Relaxed structures: Pn-3m Ag2O(100) on P63/mmc InSe(0001)

3 cells of Ag2O(100) on 5 of InSe(0001), with [011] along [1-100]; the film is strained by +4.3% and +0.3% in the plane and −5.1% along its normal. The learned potential PET-MAD placed the film on the substrate, for up to three pairs of terminations. DFT then relaxed up to 6 Å on each side of the interface, with the rest of the substrate held and the rest of the film rigid, and the same atoms of each slab alone.

The interface (60 Ag, 30 In, 30 O and 30 Se atoms), relaxed in r2SCAN+rVV10:
150
Lattice="0 6.9726 0 -10.0641 -3.4863 0 0 0 60.48" pbc="T T F"
Se -10.058 -1.156 7.644
Se -6.032 -1.156 7.644
Se -8.045 2.33 7.644
Se -4.019 2.33 7.644
Se -2.006 5.816 7.644
In -8.045 -2.317 8.913
In -10.058 1.17 8.913
In -6.033 1.17 8.913
In -2.007 1.17 8.913
In -4.02 4.656 8.913
In -8.051 -2.324 11.711
In -6.038 1.162 11.711
In -2.013 1.162 11.711
In -4.026 4.648 11.711
In 0 4.648 11.711
Se -6.038 -1.162 12.978
Se -8.051 2.324 12.978
Se -4.026 2.324 12.978
Se 0 2.324 12.978
Se -2.013 5.811 12.978
Se -8.051 -2.324 16.108
Se -6.038 1.162 16.108
Se -2.013 1.162 16.108
Se -4.026 4.648 16.108
Se 0 4.648 16.108
In -6.038 -1.162 17.375
In -8.051 2.324 17.375
In -4.026 2.324 17.375
In 0 2.324 17.375
In -2.013 5.811 17.375
In -6.038 -1.162 20.166
In -8.051 2.324 20.166
In -4.026 2.324 20.166
In 0 2.324 20.166
In -2.013 5.811 20.166
Se -8.051 -2.324 21.434
Se -6.038 1.162 21.434
Se -2.013 1.162 21.434
Se -4.026 4.648 21.434
Se 0 4.648 21.434
Se -6.038 -1.162 24.563
Se -8.051 2.324 24.563
Se -4.026 2.324 24.563
Se 0 2.324 24.563
Se -2.013 5.811 24.563
In -8.045 -2.315 25.82
In -10.062 1.158 25.816
In -6.037 1.166 25.818
In -4.028 4.647 25.837
In -2.016 1.153 25.861
In -8.07 -2.319 28.613
In -6.028 1.191 28.598
In -4.059 4.619 28.634
In -0.011 4.579 28.599
In -2.03 1.13 28.674
Se -6.026 -1.106 29.927
Se -8.067 2.329 29.875
Se -4.039 2.311 29.932
Se -0.015 2.281 29.925
Se -2.013 5.718 29.903
Ag -4.357 0.118 31.745
Ag -7.312 3.747 32.024
Ag -0.855 4.247 31.955
O -8.789 0.394 32.327
O -2.329 0.626 32.318
O -5.172 3.889 32.373
Ag -8.817 -1.282 33.465
Ag -5.313 2.211 33.54
Ag -2.245 2.288 33.472
Ag -5.423 -1.505 33.648
Ag -8.82 2.011 33.569
Ag -2.236 5.985 33.581
O -5.505 0.387 34.528
O -8.846 3.883 34.492
O -2.119 4.103 34.498
Ag -7.17 0.405 35.712
Ag -0.46 0.424 35.688
Ag -7.183 3.885 35.714
Ag -3.777 3.957 35.732
Ag -0.465 3.967 35.711
Ag -3.857 0.412 35.763
O -8.847 0.393 36.888
O -2.138 0.393 36.888
O -5.492 3.879 36.888
Ag -8.84 -1.352 37.956
Ag -5.495 -1.349 37.96
Ag -8.849 2.138 37.96
Ag -5.486 2.134 37.956
Ag -2.14 2.138 37.96
Ag -2.131 5.62 37.956
O -5.49 0.394 39.034
O -8.845 3.88 39.034
O -2.136 3.88 39.034
Ag -7.17 0.395 40.205
Ag -3.809 0.388 40.198
Ag -0.46 0.395 40.205
Ag -7.164 3.874 40.198
Ag -3.815 3.881 40.205
Ag -0.454 3.874 40.198
O -8.847 0.393 41.377
O -2.138 0.393 41.377
O -5.492 3.879 41.377
Ag -8.84 -1.352 42.444
Ag -5.495 -1.349 42.448
Ag -8.849 2.138 42.448
Ag -5.486 2.134 42.444
Ag -2.14 2.138 42.448
Ag -2.131 5.62 42.444
O -5.49 0.394 43.522
O -8.845 3.88 43.522
O -2.136 3.88 43.522
Ag -7.17 0.395 44.693
Ag -3.809 0.388 44.686
Ag -0.46 0.395 44.693
Ag -7.164 3.874 44.686
Ag -3.815 3.881 44.693
Ag -0.454 3.874 44.686
O -8.847 0.393 45.864
O -2.138 0.393 45.864
O -5.492 3.879 45.864
Ag -8.84 -1.352 46.932
Ag -5.495 -1.349 46.936
Ag -8.849 2.138 46.936
Ag -5.486 2.134 46.932
Ag -2.14 2.138 46.936
Ag -2.131 5.62 46.932
O -5.49 0.394 48.01
O -8.845 3.88 48.01
O -2.136 3.88 48.01
Ag -7.184 0.385 49.185
Ag -3.803 0.385 49.205
Ag -0.474 0.385 49.185
Ag -7.158 3.871 49.205
Ag -3.829 3.872 49.185
Ag -0.448 3.871 49.205
O -8.844 0.386 50.416
O -2.135 0.386 50.416
O -5.489 3.872 50.416
Ag -8.678 -1.462 51.389
Ag -5.319 -1.254 51.389
Ag -5.323 2.024 51.389
Ag -8.674 2.232 51.389
Ag -1.964 2.232 51.389
Ag -1.968 5.51 51.389
O -5.084 0.385 52.579
O -8.439 3.872 52.579
O -1.73 3.872 52.579
Ag -7.229 0.377 52.799
Ag -0.519 0.377 52.799
Ag -3.874 3.863 52.799

The strained slab of Pn-3m Ag2O(100) alone (60 Ag and 30 O atoms), relaxed in r2SCAN+rVV10:
90
Lattice="0 6.9726 0 -10.0641 -3.4863 0 0 0 34.56" pbc="T T F"
Ag -7.349 3.802 6.902
Ag -0.524 3.803 6.886
Ag -3.839 0.316 7.136
O -8.467 0.313 7.212
O -1.68 0.318 7.222
O -5.224 3.802 7.201
Ag -5.416 -1.536 8.403
Ag -8.7 -1.321 8.416
Ag -8.699 1.95 8.416
Ag -1.888 1.967 8.411
Ag -5.415 2.169 8.403
Ag -1.886 5.642 8.411
O -5.492 0.316 9.374
O -8.843 3.8 9.388
O -2.13 3.804 9.376
Ag -7.154 0.352 10.593
Ag -3.822 0.352 10.591
Ag -0.432 0.35 10.613
Ag -7.183 3.836 10.606
Ag -3.806 3.84 10.575
Ag -0.477 3.837 10.609
O -8.847 0.395 11.772
O -2.138 0.395 11.772
O -5.492 3.881 11.772
Ag -8.84 -1.35 12.84
Ag -5.495 -1.347 12.844
Ag -8.849 2.14 12.844
Ag -5.486 2.136 12.84
Ag -2.14 2.14 12.844
Ag -2.131 5.622 12.84
O -5.491 0.396 13.918
O -8.845 3.882 13.918
O -2.136 3.882 13.918
Ag -7.17 0.397 15.089
Ag -3.809 0.39 15.082
Ag -0.461 0.397 15.089
Ag -7.164 3.876 15.082
Ag -3.815 3.883 15.089
Ag -0.454 3.876 15.082
O -8.847 0.395 16.26
O -2.138 0.395 16.26
O -5.492 3.881 16.26
Ag -8.84 -1.35 17.328
Ag -5.495 -1.347 17.332
Ag -8.849 2.14 17.332
Ag -5.486 2.136 17.328
Ag -2.14 2.14 17.332
Ag -2.131 5.622 17.328
O -5.491 0.396 18.406
O -8.845 3.882 18.406
O -2.136 3.882 18.406
Ag -7.17 0.397 19.577
Ag -3.809 0.39 19.57
Ag -0.461 0.397 19.577
Ag -7.164 3.876 19.57
Ag -3.815 3.883 19.577
Ag -0.454 3.876 19.57
O -8.847 0.395 20.748
O -2.138 0.395 20.748
O -5.492 3.881 20.748
Ag -8.84 -1.35 21.816
Ag -5.495 -1.347 21.82
Ag -8.849 2.14 21.82
Ag -5.486 2.136 21.816
Ag -2.14 2.14 21.82
Ag -2.131 5.622 21.816
O -5.491 0.396 22.894
O -8.845 3.882 22.894
O -2.136 3.882 22.894
Ag -7.184 0.387 24.069
Ag -3.803 0.387 24.089
Ag -0.474 0.387 24.069
Ag -7.158 3.873 24.089
Ag -3.829 3.874 24.069
Ag -0.448 3.873 24.089
O -8.844 0.388 25.299
O -2.135 0.388 25.299
O -5.489 3.874 25.299
Ag -8.678 -1.46 26.272
Ag -5.319 -1.253 26.272
Ag -5.323 2.026 26.272
Ag -8.674 2.234 26.272
Ag -1.964 2.234 26.272
Ag -1.969 5.512 26.272
O -5.084 0.387 27.462
O -8.439 3.874 27.462
O -1.73 3.874 27.462
Ag -7.229 0.379 27.683
Ag -0.519 0.379 27.683
Ag -3.874 3.865 27.683
